Relaxed structures: Fm-3m Pt(111) on I41/amd In2S3(001)

17 cells of Pt(111) on 2 of In2S3(001), with [2-31] along [010]; the film is strained by +4.4% and −1.8% in the plane and −1.6% along its normal. The learned potential PET-MAD placed the film on the substrate, for up to three pairs of terminations. DFT then relaxed up to 6 Å on each side of the interface, with the rest of the substrate held and the rest of the film rigid, and the same atoms of each slab alone.

The interface (In48Pt102S72), relaxed in r2SCAN+rVV10:
222
Lattice="7.6427 0 0 0 15.2855 0 0 0 50.4" pbc="T T F"
S 2.119 3.824 7.471
S 5.523 3.818 7.474
S 2.119 11.466 7.471
S 5.523 11.461 7.474
S 5.576 0 7.911
S 2.061 7.64 7.91
S 5.576 7.642 7.911
S 2.061 15.283 7.91
In 3.817 1.911 8.037
In 3.82 5.731 8.034
In 3.817 9.553 8.037
In 3.82 13.374 8.034
In -0.001 3.821 8.803
In -0.001 11.464 8.803
In 1.831 0 10.448
In 5.814 0.002 10.448
In 1.831 7.642 10.448
In 5.814 7.644 10.448
S 0.002 1.899 10.454
S 7.642 5.744 10.453
S 0.002 9.542 10.454
S 7.642 13.387 10.453
S 3.823 1.803 10.56
S 3.821 5.841 10.56
S 3.823 9.446 10.56
S 3.821 13.484 10.56
In 3.821 3.821 11.94
In 3.821 11.464 11.94
S 1.841 0 13.008
S 5.802 0 13.008
S 1.841 7.643 13.008
S 5.802 7.643 13.008
In 0 1.763 13.141
In 0 5.88 13.141
In 0 9.406 13.141
In 0 13.522 13.141
S 1.741 3.821 13.284
S 5.902 3.821 13.284
S 1.741 11.464 13.284
S 5.902 11.464 13.284
S 0 2.08 15.761
S 0 5.562 15.761
S 0 9.723 15.761
S 0 13.205 15.761
In 2.058 3.821 15.904
In 5.584 3.821 15.904
In 2.058 11.464 15.904
In 5.584 11.464 15.904
S 3.821 1.98 16.037
S 3.821 5.662 16.037
S 3.821 9.623 16.037
S 3.821 13.305 16.037
In 0 0 17.105
In 0 7.643 17.105
S 1.961 0 18.613
S 5.682 0 18.613
In 3.821 1.911 18.583
S 1.961 3.821 18.554
S 5.682 3.821 18.554
In 3.821 5.732 18.583
S 1.961 7.643 18.613
S 5.682 7.643 18.613
In 3.821 9.553 18.583
S 1.961 11.464 18.554
S 5.682 11.464 18.554
In 3.821 13.375 18.583
In 0 3.821 20.061
In 0 11.464 20.061
S 3.821 1.841 21.13
S 3.821 5.802 21.13
S 3.821 9.484 21.13
S 3.821 13.445 21.13
In 2.058 0 21.263
In 5.584 0 21.263
In 2.058 7.643 21.263
In 5.584 7.643 21.263
S 0 1.741 21.406
S 0 5.902 21.406
S 0 9.384 21.406
S 0 13.544 21.406
S 1.741 0 23.883
S 5.902 0 23.883
S 1.741 7.643 23.883
S 5.902 7.643 23.883
In 0 2.058 24.026
In 0 5.584 24.026
In 0 9.701 24.026
In 0 13.227 24.026
S 1.841 3.821 24.159
S 5.802 3.821 24.159
S 1.841 11.464 24.159
S 5.802 11.464 24.159
In 3.812 0.02 25.258
In 3.824 7.716 25.281
S 0.053 1.947 26.644
S 0.1 5.682 26.642
In 1.947 3.798 26.665
In 5.809 3.824 26.667
S 7.572 9.603 26.663
In 1.81 11.411 26.704
In 5.68 11.537 26.676
S 7.61 13.35 26.674
S 3.848 1.973 26.808
S 3.837 5.685 26.773
S 3.698 13.297 26.769
S 3.797 9.611 26.933
In 7.485 0.051 28.221
In 0.199 7.639 28.179
S 5.984 3.837 29.206
S 2.118 3.796 29.292
S 1.893 11.256 29.345
S 5.739 11.621 29.286
In 4.058 5.583 29.362
In 3.645 13.166 29.404
S 5.321 15.226 29.431
In 4.019 2.126 29.515
S 5.756 7.577 29.49
In 4.106 9.667 29.663
S 1.681 15.07 29.846
S 1.937 7.598 29.972
Pt 1.044 11.582 31.566
Pt 5.958 12.455 31.633
Pt 2.675 0.873 31.706
Pt 1.977 3.537 31.694
Pt 6.849 4.38 31.661
Pt 1.431 6.147 31.744
Pt 6.38 7.085 31.691
Pt 0.499 14.264 31.692
Pt 5.437 15.181 31.738
Pt 1.145 8.904 31.779
Pt 7.499 1.748 31.875
Pt 4.195 5.334 31.939
Pt 3.847 8.065 31.941
Pt 6.232 9.8 31.917
Pt 4.814 2.627 31.982
Pt 3.639 10.786 32.044
Pt 3.223 13.44 31.973
Pt 7.466 12.854 33.892
Pt 0.995 4.758 33.973
Pt 5.976 5.644 34.022
Pt 0.502 7.441 34.046
Pt 0.267 10.162 33.994
Pt 6.927 0.249 34.059
Pt 4.171 1.088 34.062
Pt 1.526 2.071 34.051
Pt 6.463 2.959 34.118
Pt 3.686 3.842 34.13
Pt 3.181 6.548 34.119
Pt 5.51 8.344 34.117
Pt 2.451 11.969 34.132
Pt 4.811 13.724 34.058
Pt 1.972 14.667 34.08
Pt 2.84 9.244 34.151
Pt 5.239 11.065 34.15
Pt 0.874 0.568 36.294
Pt 5.807 1.444 36.289
Pt 3.119 2.323 36.3
Pt 0.434 3.256 36.287
Pt 5.36 4.151 36.289
Pt 2.619 5.031 36.3
Pt 7.587 5.939 36.271
Pt 4.898 6.831 36.275
Pt 2.178 7.739 36.31
Pt 7.16 8.662 36.277
Pt 4.475 9.553 36.328
Pt 1.768 10.453 36.3
Pt 6.792 11.366 36.271
Pt 4.059 12.247 36.3
Pt 1.316 13.153 36.287
Pt 6.314 14.035 36.264
Pt 3.588 14.911 36.285
Pt 2.478 0.838 38.495
Pt 7.424 1.737 38.495
Pt 4.726 2.636 38.495
Pt 2.029 3.535 38.495
Pt 6.974 4.435 38.495
Pt 4.277 5.334 38.495
Pt 1.579 6.233 38.495
Pt 6.524 7.132 38.495
Pt 3.827 8.031 38.495
Pt 1.129 8.93 38.495
Pt 6.075 9.829 38.495
Pt 3.377 10.729 38.495
Pt 0.68 11.628 38.495
Pt 5.625 12.527 38.495
Pt 2.928 13.426 38.495
Pt 0.23 14.325 38.495
Pt 5.176 15.224 38.495
Pt 6.8 0.244 40.703
Pt 4.103 1.143 40.703
Pt 1.405 2.042 40.703
Pt 6.351 2.941 40.703
Pt 3.653 3.84 40.703
Pt 0.956 4.74 40.703
Pt 5.901 5.639 40.703
Pt 3.204 6.538 40.703
Pt 0.506 7.437 40.703
Pt 5.451 8.336 40.703
Pt 2.754 9.235 40.703
Pt 0.057 10.134 40.703
Pt 5.002 11.034 40.703
Pt 2.304 11.933 40.703
Pt 7.25 12.832 40.703
Pt 4.552 13.731 40.703
Pt 1.855 14.63 40.703
Pt 0.786 0.551 42.953
Pt 5.732 1.45 42.953
Pt 3.034 2.349 42.953
Pt 0.337 3.249 42.953
Pt 5.282 4.148 42.953
Pt 2.585 5.047 42.953
Pt 7.53 5.946 42.953
Pt 4.833 6.845 42.953
Pt 2.135 7.744 42.953
Pt 7.08 8.643 42.953
Pt 4.383 9.543 42.953
Pt 1.686 10.442 42.953
Pt 6.631 11.341 42.953
Pt 3.933 12.24 42.953
Pt 1.236 13.139 42.953
Pt 6.181 14.038 42.953
Pt 3.484 14.938 42.953

The strained slab of Fm-3m Pt(111) alone (Pt102), relaxed in r2SCAN+rVV10:
102
Lattice="7.6427 0 0 0 15.2855 0 0 0 25.6" pbc="T T F"
Pt 2.635 0.859 7.274
Pt 7.581 1.758 7.274
Pt 4.882 2.656 7.274
Pt 2.183 3.555 7.274
Pt 7.128 4.455 7.275
Pt 4.432 5.354 7.275
Pt 1.736 6.253 7.275
Pt 6.681 7.153 7.275
Pt 3.982 8.052 7.274
Pt 1.285 8.951 7.274
Pt 6.229 9.849 7.274
Pt 3.532 10.749 7.274
Pt 0.835 11.648 7.275
Pt 5.781 12.548 7.275
Pt 3.084 13.446 7.275
Pt 0.387 14.346 7.275
Pt 5.332 15.245 7.275
Pt 6.928 0.264 9.512
Pt 4.231 1.163 9.513
Pt 1.533 2.062 9.513
Pt 6.478 2.961 9.512
Pt 3.78 3.86 9.512
Pt 1.083 4.76 9.512
Pt 6.029 5.659 9.512
Pt 3.332 6.558 9.513
Pt 0.634 7.457 9.512
Pt 5.579 8.356 9.512
Pt 2.881 9.255 9.512
Pt 0.184 10.154 9.512
Pt 5.129 11.054 9.512
Pt 2.432 11.953 9.512
Pt 7.378 12.852 9.512
Pt 4.68 13.751 9.512
Pt 1.983 14.651 9.512
Pt 0.89 0.563 11.708
Pt 5.835 1.462 11.708
Pt 3.138 2.362 11.707
Pt 0.44 3.261 11.708
Pt 5.385 4.16 11.708
Pt 2.688 5.059 11.708
Pt 7.633 5.958 11.708
Pt 4.936 6.858 11.708
Pt 2.239 7.757 11.708
Pt 7.184 8.656 11.708
Pt 4.487 9.555 11.708
Pt 1.789 10.454 11.707
Pt 6.734 11.353 11.707
Pt 4.037 12.252 11.708
Pt 1.34 13.152 11.708
Pt 6.285 14.051 11.708
Pt 3.588 14.95 11.708
Pt 2.5 0.859 13.904
Pt 7.445 1.758 13.904
Pt 4.748 2.657 13.904
Pt 2.051 3.556 13.904
Pt 6.996 4.455 13.904
Pt 4.298 5.354 13.904
Pt 1.601 6.254 13.904
Pt 6.546 7.153 13.904
Pt 3.849 8.052 13.904
Pt 1.151 8.951 13.904
Pt 6.097 9.85 13.904
Pt 3.399 10.749 13.904
Pt 0.702 11.648 13.904
Pt 5.647 12.548 13.904
Pt 2.95 13.447 13.904
Pt 0.252 14.346 13.904
Pt 5.198 15.245 13.904
Pt 6.822 0.265 16.112
Pt 4.125 1.164 16.112
Pt 1.427 2.063 16.112
Pt 6.372 2.962 16.112
Pt 3.675 3.861 16.112
Pt 0.978 4.76 16.112
Pt 5.923 5.659 16.112
Pt 3.225 6.559 16.112
Pt 0.528 7.458 16.112
Pt 5.473 8.357 16.112
Pt 2.776 9.256 16.112
Pt 0.079 10.155 16.112
Pt 5.024 11.054 16.112
Pt 2.326 11.954 16.112
Pt 7.272 12.853 16.112
Pt 4.574 13.752 16.112
Pt 1.877 14.651 16.112
Pt 0.808 0.572 18.362
Pt 5.754 1.471 18.362
Pt 3.056 2.37 18.362
Pt 0.359 3.269 18.362
Pt 5.304 4.169 18.362
Pt 2.607 5.068 18.362
Pt 7.552 5.967 18.362
Pt 4.854 6.866 18.362
Pt 2.157 7.765 18.362
Pt 7.102 8.664 18.362
Pt 4.405 9.563 18.362
Pt 1.707 10.463 18.362
Pt 6.653 11.362 18.362
Pt 3.955 12.261 18.362
Pt 1.258 13.16 18.362
Pt 6.203 14.059 18.362
Pt 3.506 14.958 18.362
